Relaxed structures from a DFT study of an O vacancy near the interface of amorphous Al2O3 on amorphous In3GaZn2O8

They can include metastable forms and reference structures, such as a clean host or a free molecule. Learned potentials proposed many of the starting structures, and made any amorphous part.

A periodic cell (Al52Ga10In30O157Zn20, charge +2), relaxed in r2SCAN:
269
Lattice="11 0 0 0 11 0 0 0 26.1985" pbc="T T T"
O 7.602 9.589 0.172
O 0.347 10.077 0.185
In 8.206 3.578 0.463
O 5.615 7.252 0.634
In 2.615 3.816 0.703
Zn 6.997 0.35 0.797
Zn 3.788 0.421 0.925
O 9.258 5.2 1.029
In 3.538 7.53 1.018
Ga 5.774 5.365 1.06
O 1.389 7.732 1.073
In 9.379 9.082 1.098
O 6.009 3.278 1.153
O 3.904 5.305 1.422
In 0.125 6.053 1.401
Zn 10.981 2.557 1.663
O 3.304 9.715 1.717
O 9.125 2.264 1.759
O 3.359 2.135 1.985
Zn 1.384 9.643 1.973
O 1.055 4.049 2.256
O 5.859 0.218 2.383
O 9.489 7.502 2.427
O 0.878 0.862 2.476
O 8.88 10.527 2.566
In 5.398 2.234 2.834
O 6.573 5.69 2.767
Zn 8.511 5.737 2.76
O 3.923 7.328 3.12
Zn 4.181 5.28 3.437
Ga 10.373 0.133 3.451
Ga 2.353 1.556 3.465
Zn 8.9 2.745 3.609
O 0.61 6.554 3.596
O 0.298 9.482 3.617
In 4.293 9.457 3.585
O 7.187 1.99 3.991
O 9.496 4.522 4.039
Ga 10.235 7.763 4.146
O 6.196 8.953 4.144
In 7.295 10.73 4.164
O 3.529 0.362 4.287
O 4.776 3.626 4.257
In 0.701 4.487 4.332
Zn 2.34 7.16 4.294
O 10.075 1.482 4.614
In 6.498 6.932 4.601
O 2.695 5.333 4.831
O 1.8 2.616 4.862
O 8.601 7.155 5.036
O 2.996 8.731 5.248
Zn 1.235 9.527 5.378
O 8.85 10.158 5.612
In 6.364 2.899 5.694
O 6.927 5.017 5.704
O 10.904 8.132 5.904
Zn 4.348 0.494 6.048
O 6.379 0.486 6.011
In 9.021 5.003 6.1
In 3.215 3.908 6.169
O 0.164 4.876 6.326
O 5.235 6.975 6.286
In 9.197 1.021 6.508
Zn 1.234 1.612 6.491
O 4.55 2.365 6.611
O 8.186 2.952 6.79
In 8.928 8.432 6.901
O 1.225 10.689 6.865
Zn 0.452 6.602 7.076
In 3.943 8.277 7.151
Zn 5.931 5.509 7.326
O 10.661 2.014 7.469
O 4.342 10.323 7.64
O 2.173 2.867 7.713
O 9.423 6.449 7.68
O 1.848 7.786 7.873
In 6.482 10.781 8.042
O 4.244 4.723 8.061
O 7.215 8.762 8.064
Ga 0.973 9.49 8.209
O 8.42 0.571 8.459
In 4.038 2.552 8.696
O 10.226 9.146 8.78
O 5.996 1.741 8.939
In 7.847 2.789 8.899
O 6.896 4.833 8.932
In 0.413 3.021 9.043
Zn 8.687 5.632 9.269
O 4.414 8.056 9.277
O 9.53 3.901 9.769
Zn 2.358 7.54 9.815
O 1.843 9.683 9.836
In 3.976 10.145 9.873
O 3.269 1.119 10.024
In 4.9 5.207 10.032
In 6.604 8.204 9.999
In 9.269 0.128 10.3
Ga 10.205 8.063 10.325
O 6.091 10.254 10.253
O 10.871 1.397 10.408
O 1.811 3.678 10.399
O 8.554 7.209 10.457
O 0.599 6.934 10.61
Zn 1.496 0.448 10.656
O 4.647 3.274 10.733
O 8.008 1.775 10.939
Zn 6.012 1.705 10.956
O 3.251 6.28 11.032
O 6.063 6.475 11.187
Ga 3.03 2.705 11.559
O 9.929 9.495 11.56
In 1.464 5.28 11.712
In 9.376 3.077 11.882
O 3.71 9.477 11.993
Zn 7.908 6.331 12.154
O 2.118 1.261 12.332
In 4.507 7.441 12.302
O 6.248 8.596 12.626
O 5.252 1.242 12.669
O 10.823 4.389 12.666
O 7.979 4.499 12.684
Zn 5.486 10.359 12.705
O 2.804 4.051 12.839
O 10.025 1.465 13.247
Ga 9.947 8.832 13.309
O 8.675 7.493 13.539
Ga 0.843 1.369 13.595
In 2.404 9.341 13.59
O 0.609 8.133 13.802
O 3.368 7.452 13.995
Ga 5.832 1.975 14.227
O 5.6 3.83 14.236
Al 7.402 4.137 14.3
Zn 3.78 4.451 14.341
Al 0.059 4.207 14.391
O 7.643 2.365 14.514
In 7.114 8.544 14.527
O 1.229 10.809 14.495
O 6.329 10.496 14.624
O 0.889 2.727 14.806
O 1.239 5.418 14.844
O 9.376 9.872 14.761
In 9.147 1.049 15.154
Al 0.776 7.061 15.216
O 9.524 4.39 15.306
O 7.246 5.562 15.434
O 3.099 9.377 15.662
Al 3.672 7.629 15.829
O 3.971 5.737 15.862
O 5.599 7.642 15.866
O 5.217 1.545 15.986
O 10.163 7.2 15.966
Al 8.909 5.923 16.058
Al 1.795 10.453 16.18
Al 6.164 0.058 16.261
O 2.939 3.442 16.303
Al 9.685 8.936 16.274
Al 5.682 5.801 16.394
Al 2.232 5.139 16.513
O 1.958 7.066 16.527
Al 1.189 2.535 16.583
O 8.016 8.423 16.567
O 10.325 1.934 16.749
O 7.862 0.321 16.759
O 2.047 1.033 16.849
O 0.246 9.656 16.83
Al 4.436 2.804 17.008
O 0.548 4.204 17.087
Al 9.728 3.568 17.265
O 5.61 4.145 17.294
Al 6.483 8.252 17.441
O 5.512 9.853 17.364
O 7.978 2.868 17.74
O 8.818 5.154 17.668
O 6.531 6.431 17.94
O 3.962 7.734 17.861
Al 7.173 4.399 18.119
O 2.548 10.153 18.203
Al 8 1.221 18.262
O 2.485 5.232 18.317
Al 4.082 9.405 18.263
O 4.105 1.885 18.529
Al 0.721 9.558 18.547
Al 2.538 6.95 18.607
Al 2.435 1.009 18.694
O 1.377 2.503 18.757
Al 1.049 4.33 18.974
O 6.526 0.693 19.12
O 10.108 3.431 19.141
O 1.206 7.98 19.102
O 6.874 8.615 19.212
O 10.037 9.083 19.205
O 0.707 0.167 19.347
O 9.256 0.831 19.448
O 10.993 5.722 19.36
Al 10.803 1.829 19.514
Al 7.169 6.837 19.618
Al 9.368 5.009 19.804
Al 10.556 7.397 19.784
Al 5.136 1.601 19.928
O 7.33 4.761 19.865
O 8.857 6.774 19.915
O 4.617 9.39 20.037
Al 6.424 10.156 20.102
O 3.243 6.804 20.349
Al 9.439 10.282 20.324
O 2.944 0.675 20.566
O 1.728 4.298 20.832
O 5.888 6.569 20.839
Al 4.6 7.747 20.893
O 5.765 2.898 20.964
Al 1.205 0.11 21.085
O 0.46 1.788 21.245
O 7.879 10.13 21.21
O 5.437 0.383 21.274
Al 6.031 4.737 21.294
O 9.741 4.655 21.528
Al 2.812 5.531 21.48
O 10.899 7.379 21.533
O 2.078 9.603 21.622
Al 3.805 10.34 21.602
O 10.61 10.351 21.642
Al 1.284 3.083 22.031
O 4.242 4.69 22.134
Al 6.337 1.791 22.343
Al 1.299 8.131 22.294
Al 10.981 5.731 22.408
O 4.322 8.615 22.39
O 7.972 2.508 22.625
O 1.833 6.434 22.652
O 7.06 5.026 22.784
Al 8.701 4.304 22.908
O 2.651 2.497 23.048
Al 8.072 10.28 22.989
O 0.577 4.106 23.263
Al 10.604 10.171 23.412
O 3.844 10.995 23.363
O 6.697 0.244 23.452
Al 4.012 3.567 23.523
O 9.077 8.96 23.493
O 5.454 2.562 23.68
O 9.701 5.935 23.663
O 9.287 0.356 23.841
O 0.655 8.763 23.829
O 0.89 0.397 23.885
Al 2.565 0.984 23.97
O 4.889 6.486 24.107
Al 4.173 8.033 24.083
Al 8.533 1.88 24.178
Al 6.463 5.867 24.24
Al 9.222 7.441 24.387
Al 5.271 10.876 24.413
O 9.294 3.506 24.511
O 7.509 7.202 24.813
Al 0.039 3.852 24.922
O 5.351 9.183 24.856
O 2.809 8.159 25.209
O 3.959 3.541 25.311
O 7.458 1.916 25.586
Al 5.647 2.725 25.567
O 6.558 4.685 25.56
Al 1.004 8.397 25.568
Al 0.776 0.661 25.696
O 2.504 0.93 25.723
O 10.247 7.747 25.81
Al 6.549 8.311 25.818
O 5.212 0.889 25.85
O 0.184 2.297 25.866
O 1.006 4.913 25.937

A periodic cell (Al52Ga10In30O157Zn20, charge +2), relaxed in r2SCAN:
269
Lattice="11 0 0 0 11 0 0 0 26.1985" pbc="T T T"
O 0.399 10.175 0.148
O 7.607 9.544 0.22
In 8.264 3.57 0.421
O 5.616 7.301 0.474
In 2.576 3.867 0.577
Zn 3.571 0.482 0.777
Zn 6.973 0.28 0.863
O 9.321 5.232 0.912
Ga 5.776 5.362 1.028
In 3.6 7.602 1.009
O 1.508 7.828 1.046
In 9.441 9.189 1.134
O 6.009 3.272 1.189
O 3.913 5.337 1.345
In 0.176 6.166 1.375
Zn 0.059 2.61 1.602
O 9.205 2.306 1.736
O 3.332 9.795 1.7
O 3.336 2.172 1.89
Zn 1.402 9.814 1.937
O 1.094 4.126 2.224
O 9.495 7.545 2.417
O 5.9 0.186 2.465
O 0.898 0.916 2.504
O 8.886 10.614 2.565
O 6.611 5.767 2.676
Zn 8.545 5.773 2.654
In 5.357 2.195 2.841
O 4.012 7.368 3.093
Ga 2.377 1.646 3.436
Zn 4.146 5.287 3.372
Ga 10.384 0.206 3.465
In 4.359 9.564 3.537
Zn 8.907 2.801 3.571
O 0.65 6.635 3.558
O 0.291 9.539 3.58
O 7.195 2.045 3.967
O 9.5 4.591 3.98
Ga 10.239 7.803 4.13
O 3.627 0.504 4.235
O 4.757 3.654 4.209
Zn 2.4 7.232 4.243
O 6.215 8.993 4.192
In 7.318 10.771 4.188
In 0.71 4.558 4.284
O 10.07 1.556 4.619
In 6.484 6.962 4.561
O 1.805 2.683 4.839
O 2.707 5.398 4.806
O 8.597 7.2 5.03
O 3.03 8.824 5.182
Zn 1.241 9.559 5.337
O 8.877 10.205 5.603
In 6.373 2.956 5.662
O 6.911 5.067 5.668
O 10.908 8.179 5.88
Zn 4.364 0.565 6.04
O 6.407 0.555 6.02
In 9.015 5.075 6.048
In 3.215 3.963 6.147
O 0.158 4.926 6.277
O 5.226 7.017 6.269
Zn 1.23 1.651 6.45
In 9.173 1.082 6.495
O 4.566 2.438 6.601
O 8.196 3.022 6.774
O 1.275 10.722 6.825
In 8.92 8.474 6.884
Zn 0.457 6.646 7.046
In 3.949 8.347 7.114
Zn 5.918 5.555 7.309
O 10.68 1.971 7.488
O 4.339 10.387 7.625
O 2.17 2.907 7.679
O 9.433 6.497 7.658
O 1.855 7.839 7.835
In 6.471 10.825 8.046
O 4.235 4.771 8.064
O 7.216 8.809 8.066
Ga 0.979 9.543 8.178
O 8.406 0.614 8.44
In 4.02 2.602 8.692
O 10.23 9.207 8.776
O 5.977 1.784 8.936
In 7.83 2.827 8.881
O 6.896 4.876 8.908
In 0.414 3.043 9.021
Zn 8.695 5.666 9.238
O 4.395 8.12 9.264
O 9.532 3.927 9.722
Zn 2.376 7.574 9.774
O 1.837 9.734 9.814
In 3.963 10.192 9.884
O 3.25 1.168 10.042
In 4.921 5.225 10.032
In 6.601 8.246 10.001
O 6.074 10.295 10.248
In 9.275 0.138 10.264
Ga 10.216 8.096 10.309
O 10.849 1.447 10.431
O 1.838 3.68 10.361
O 8.563 7.241 10.434
O 0.615 6.962 10.562
Zn 1.469 0.471 10.668
O 4.646 3.301 10.743
O 8.003 1.778 10.908
Zn 6.013 1.736 10.959
O 3.259 6.311 11.016
O 6.061 6.515 11.174
Ga 3.024 2.696 11.557
In 1.476 5.293 11.645
O 9.951 9.516 11.561
In 9.397 3.055 11.828
O 3.674 9.519 12.029
Zn 7.92 6.321 12.114
In 4.488 7.49 12.287
O 2.084 1.263 12.354
O 10.855 4.371 12.581
O 7.97 4.476 12.59
O 6.229 8.627 12.61
O 5.246 1.282 12.678
Zn 5.47 10.395 12.744
O 2.782 4.063 12.828
O 9.977 1.432 13.247
Ga 9.937 8.842 13.313
O 8.664 7.505 13.502
Ga 0.79 1.333 13.604
In 2.388 9.356 13.652
O 0.591 8.129 13.844
O 3.365 7.466 14.009
Ga 5.816 2.066 14.22
O 5.65 3.915 14.21
Zn 3.839 4.549 14.236
Al 0.02 4.202 14.31
Al 7.531 4.171 14.273
O 7.627 2.381 14.536
In 7.093 8.502 14.519
O 6.323 10.456 14.621
O 1.197 10.807 14.567
O 0.808 2.717 14.791
O 9.378 9.859 14.79
O 1.175 5.382 14.891
O 9.425 4.458 15.048
In 9.078 1.021 15.168
Al 0.731 7.036 15.246
O 7.239 5.604 15.4
Al 3.64 7.6 15.847
O 3.026 9.354 15.754
O 5.165 1.537 15.937
O 3.939 5.699 15.851
O 5.556 7.606 15.862
Al 8.908 5.859 16.035
O 10.124 7.179 16.004
Al 6.107 0.044 16.238
O 2.857 3.393 16.317
Al 5.678 5.748 16.349
Al 9.645 8.919 16.307
Al 1.702 10.427 16.278
Al 1.11 2.507 16.545
Al 2.214 5.091 16.494
O 1.928 7.026 16.547
O 7.968 8.43 16.572
O 7.784 0.297 16.797
O 10.253 1.888 16.756
O 1.926 1.017 16.95
Al 4.383 2.78 16.99
O 0.16 9.651 16.977
O 0.445 4.104 17.179
O 5.596 4.101 17.24
O 5.45 9.827 17.331
Al 6.426 8.215 17.415
Al 9.676 3.422 17.477
O 8.783 5.021 17.606
O 7.912 2.761 17.869
O 6.514 6.363 17.922
O 3.923 7.708 17.867
Al 7.132 4.325 18.118
Al 4.006 9.399 18.209
O 2.44 5.185 18.297
O 2.462 10.141 18.278
Al 7.884 1.105 18.357
O 4.07 1.904 18.5
Al 2.493 6.905 18.586
Al 0.673 9.554 18.718
Al 2.401 1.007 18.792
O 1.299 2.444 18.941
Al 1.072 4.267 19.03
O 1.162 7.913 19.142
O 6.401 0.573 19.197
O 6.815 8.536 19.174
O 9.979 3.318 19.301
O 10.015 9.022 19.386
O 10.969 5.613 19.474
O 9.139 0.685 19.57
Al 7.148 6.774 19.586
O 0.702 0.112 19.654
Al 10.738 1.733 19.674
O 7.311 4.695 19.877
Al 9.337 4.936 19.926
O 8.835 6.699 19.917
Al 10.543 7.318 19.854
Al 4.929 1.469 20.013
O 4.564 9.345 19.994
Al 6.323 10.025 20.115
O 3.253 6.697 20.307
O 3.278 0.714 20.504
Al 9.235 10.124 20.476
O 5.891 6.51 20.845
Al 4.584 7.679 20.798
O 1.79 4.253 20.867
O 5.767 2.778 20.979
Al 6.02 4.654 21.28
O 7.67 9.698 21.323
O 5.558 0.222 21.443
O 0.342 1.816 21.392
Al 0.873 0.086 21.52
Al 2.856 5.492 21.523
O 10.859 7.346 21.624
O 1.989 9.641 21.634
Al 3.772 10.28 21.587
O 9.691 4.704 21.678
O 10.276 10.346 21.857
Al 1.329 3.055 22.074
Al 6.473 1.658 22.24
O 4.293 4.604 22.169
Al 1.282 8.133 22.346
O 4.255 8.566 22.276
Al 0.044 5.704 22.498
O 8.115 2.289 22.574
O 1.891 6.462 22.647
O 7.065 4.836 22.79
Al 8.643 3.981 22.861
O 2.72 2.378 22.976
Al 7.459 9.617 23.104
O 0.673 4.111 23.275
O 3.907 10.872 23.401
O 0.978 0.315 23.478
Al 4.101 3.364 23.464
O 7.113 0.288 23.573
Al 10.401 10.102 23.599
O 5.481 2.213 23.66
O 8.95 8.968 23.738
Al 2.58 0.866 23.906
O 0.577 8.739 23.883
O 10.1 5.902 24.002
O 5.043 6.577 24.002
Al 4.297 8.103 23.978
Al 8.497 1.617 24.248
Al 6.523 5.782 24.215
Al 5.429 0.124 24.287
O 5.904 9.216 24.297
O 9.236 3.438 24.486
O 9.795 0.476 24.628
Al 9.379 7.378 24.553
O 7.646 7.047 24.822
Al 10.942 4.177 24.894
O 2.988 8.366 25.149
O 4.03 3.457 25.24
Al 0.466 0.816 25.443
O 6.535 4.623 25.545
O 2.284 0.896 25.595
O 7.419 1.885 25.65
Al 1.108 8.535 25.604
Al 5.673 2.682 25.659
Al 6.684 8.263 25.712
O 0.322 2.567 25.816
O 5.187 0.803 25.887
O 1.084 5.121 25.908
O 10.329 7.824 25.954

A periodic cell (Al52Ga10In30O157Zn20, charge +2), relaxed in r2SCAN:
269
Lattice="11 0 0 0 11 0 0 0 26.1985" pbc="T T T"
O 0.412 10.134 0.091
O 7.598 9.497 0.242
In 8.217 3.561 0.471
O 5.634 7.186 0.545
In 2.559 3.828 0.557
Zn 6.964 0.251 0.823
Zn 3.658 0.441 0.776
O 9.339 5.191 0.932
Ga 5.767 5.306 1.035
In 3.597 7.528 1.034
O 1.481 7.816 1.144
In 9.424 9.143 1.142
O 6.01 3.226 1.151
O 3.899 5.272 1.372
In 0.181 6.134 1.436
Zn 0.035 2.65 1.642
O 9.202 2.281 1.743
O 3.346 9.757 1.686
O 3.341 2.135 1.885
Zn 1.413 9.766 1.936
O 1.103 4.129 2.248
O 5.887 0.17 2.433
O 9.493 7.511 2.437
O 0.889 0.897 2.466
O 8.889 10.582 2.564
O 6.612 5.673 2.708
Zn 8.54 5.745 2.667
In 5.36 2.178 2.82
O 4.012 7.323 3.117
Ga 10.388 0.188 3.445
Ga 2.373 1.611 3.418
Zn 4.129 5.237 3.378
In 4.351 9.528 3.533
Zn 8.906 2.773 3.587
O 0.635 6.607 3.615
O 0.293 9.523 3.585
O 7.192 2.015 3.955
O 9.502 4.56 3.996
O 3.598 0.454 4.235
O 4.749 3.607 4.213
Ga 10.229 7.787 4.152
O 6.216 8.963 4.163
In 7.311 10.745 4.171
In 0.705 4.527 4.319
Zn 2.396 7.2 4.262
In 6.469 6.927 4.548
O 10.079 1.525 4.615
O 1.803 2.647 4.83
O 2.704 5.366 4.82
O 8.585 7.175 5.039
O 3.026 8.795 5.19
Zn 1.241 9.543 5.335
O 8.855 10.184 5.606
In 6.367 2.922 5.655
O 6.899 5.037 5.674
O 10.894 8.177 5.901
Zn 4.348 0.538 6.031
O 6.389 0.53 6.002
In 3.22 3.929 6.145
In 9.002 5.061 6.056
O 0.143 4.902 6.309
O 5.235 7.008 6.273
Zn 1.23 1.626 6.448
In 9.177 1.057 6.491
O 4.563 2.408 6.605
O 8.193 2.995 6.765
O 1.278 10.703 6.825
In 8.902 8.46 6.889
Zn 0.443 6.633 7.056
In 3.946 8.327 7.117
Zn 5.912 5.537 7.309
O 10.679 1.947 7.487
O 4.336 10.369 7.624
O 2.165 2.89 7.675
O 9.418 6.489 7.664
O 1.847 7.823 7.841
In 6.464 10.818 8.034
O 4.231 4.756 8.066
O 7.205 8.803 8.073
Ga 0.969 9.526 8.175
O 8.399 0.603 8.436
In 4.02 2.594 8.689
O 10.221 9.207 8.785
O 5.975 1.774 8.927
In 7.826 2.82 8.871
O 6.89 4.867 8.913
In 0.408 3.046 9.005
Zn 8.681 5.666 9.248
O 4.392 8.109 9.264
O 9.527 3.926 9.715
Zn 2.37 7.576 9.78
O 1.833 9.726 9.809
In 3.958 10.184 9.873
O 3.252 1.161 10.028
In 4.913 5.224 10.032
In 6.589 8.245 10.005
In 9.277 0.142 10.258
Ga 10.207 8.101 10.319
O 6.065 10.295 10.257
O 10.85 1.449 10.421
O 1.83 3.684 10.353
O 8.554 7.245 10.442
Zn 1.471 0.476 10.637
O 0.607 6.969 10.569
O 4.644 3.298 10.737
Zn 6.008 1.717 10.943
O 7.998 1.784 10.899
O 3.253 6.315 11.022
O 6.05 6.515 11.18
Ga 3.022 2.707 11.548
In 1.47 5.297 11.636
O 9.939 9.524 11.57
In 9.372 3.08 11.816
O 3.672 9.519 12.022
Zn 7.908 6.347 12.126
O 2.09 1.265 12.33
In 4.479 7.485 12.303
O 10.831 4.402 12.567
O 7.961 4.501 12.6
O 6.226 8.62 12.618
O 5.243 1.281 12.666
Zn 5.463 10.391 12.73
O 2.778 4.072 12.82
O 9.961 1.458 13.221
Ga 9.931 8.862 13.325
Ga 0.773 1.363 13.547
O 8.664 7.518 13.521
In 2.381 9.382 13.64
O 0.589 8.158 13.845
O 3.356 7.512 14.027
Ga 5.812 2.072 14.199
O 5.628 3.924 14.217
Al 0.012 4.236 14.291
Al 7.501 4.189 14.272
Zn 3.792 4.511 14.28
O 7.621 2.401 14.508
In 7.089 8.522 14.527
O 1.17 10.843 14.527
O 6.282 10.457 14.623
O 0.83 2.752 14.73
O 9.372 9.882 14.803
O 1.162 5.413 14.882
In 9.071 1.043 15.14
O 9.437 4.469 15.08
Al 0.726 7.068 15.246
O 7.239 5.636 15.386
O 2.981 9.386 15.776
O 5.163 1.561 15.92
O 3.927 5.737 15.857
Al 3.617 7.636 15.868
O 5.542 7.637 15.872
Al 8.909 5.904 16.021
O 10.121 7.226 16.005
Al 6.076 0.055 16.239
Al 1.668 10.485 16.224
O 2.887 3.434 16.257
Al 5.67 5.786 16.33
Al 9.633 8.957 16.339
Al 1.129 2.519 16.468
Al 2.2 5.117 16.501
O 1.907 7.036 16.561
O 7.947 8.469 16.581
O 10.283 1.922 16.69
O 7.765 0.338 16.759
O 2.007 1.06 16.892
Al 4.422 2.843 16.943
O 0.175 9.71 16.97
O 0.497 4.099 17.163
O 5.624 4.144 17.201
Al 9.7 3.468 17.415
Al 6.396 8.238 17.419
O 5.398 9.859 17.351
O 8.827 5.087 17.603
O 7.942 2.843 17.793
O 6.525 6.37 17.916
O 3.888 7.752 17.867
Al 7.155 4.407 18.085
Al 7.851 1.195 18.286
O 2.438 5.177 18.308
Al 3.967 9.429 18.272
O 2.431 10.245 18.385
O 4.134 2.021 18.485
Al 2.502 6.899 18.611
Al 2.56 1.111 18.718
Al 0.697 9.556 18.71
O 1.301 2.359 18.953
Al 1.045 4.252 19.03
O 6.386 0.625 19.112
O 1.196 7.939 19.17
O 6.758 8.534 19.164
O 9.987 8.978 19.238
O 10.058 3.38 19.255
O 9.132 0.844 19.458
O 10.986 5.651 19.47
Al 7.147 6.802 19.595
Al 10.737 1.769 19.68
Al 10.539 7.341 19.846
O 0.373 10.957 19.849
O 7.332 4.71 19.856
Al 9.345 4.968 19.912
O 8.833 6.719 19.945
Al 4.989 1.51 20.009
O 4.559 9.347 20.045
Al 6.361 10.08 20.057
O 3.285 6.699 20.3
Al 9.476 10.289 20.258
O 3.326 0.754 20.442
O 1.784 4.224 20.838
O 5.909 6.521 20.867
Al 4.594 7.685 20.871
O 5.836 2.786 20.987
O 7.861 9.875 21.026
Al 6.047 4.655 21.28
O 5.598 0.244 21.38
O 0.327 1.837 21.415
Al 2.86 5.468 21.475
Al 0.778 0.106 21.638
O 10.868 7.408 21.619
O 1.945 9.7 21.637
Al 3.774 10.31 21.575
O 9.711 4.696 21.663
O 10.047 10.462 22.048
Al 1.337 3.07 22.092
O 4.294 4.597 22.111
Al 6.471 1.643 22.295
Al 1.342 8.131 22.33
O 4.152 8.532 22.349
Al 0.044 5.733 22.489
O 8.156 2.239 22.632
O 1.881 6.432 22.595
Al 8.237 10.021 22.704
O 7.104 4.84 22.78
Al 8.665 3.971 22.856
O 2.735 2.399 22.983
O 0.681 4.134 23.283
O 3.963 10.93 23.349
O 7.092 0.125 23.503
O 1.02 0.314 23.498
Al 4.12 3.412 23.459
O 5.564 2.378 23.654
O 9.077 8.991 23.818
Al 10.576 10.09 23.815
Al 2.642 0.889 23.923
O 0.697 8.707 23.898
O 10.094 5.918 23.993
O 4.999 6.459 23.998
Al 4.232 7.983 24.056
Al 6.531 5.766 24.214
Al 8.612 1.702 24.322
Al 5.467 10.825 24.328
O 9.28 3.459 24.5
Al 9.341 7.369 24.578
O 9.864 0.523 24.703
O 5.502 9.11 24.707
O 7.612 7.062 24.82
Al 10.958 4.234 24.908
O 4.014 3.441 25.24
O 2.903 8.14 25.219
O 6.566 4.598 25.54
Al 0.532 0.85 25.558
O 2.334 0.876 25.613
O 7.457 1.854 25.645
Al 5.684 2.641 25.575
Al 1.117 8.414 25.643
O 5.22 0.784 25.805
Al 6.621 8.228 25.762
O 0.407 2.613 25.858
O 1.093 5.167 25.927
O 10.336 7.782 25.965
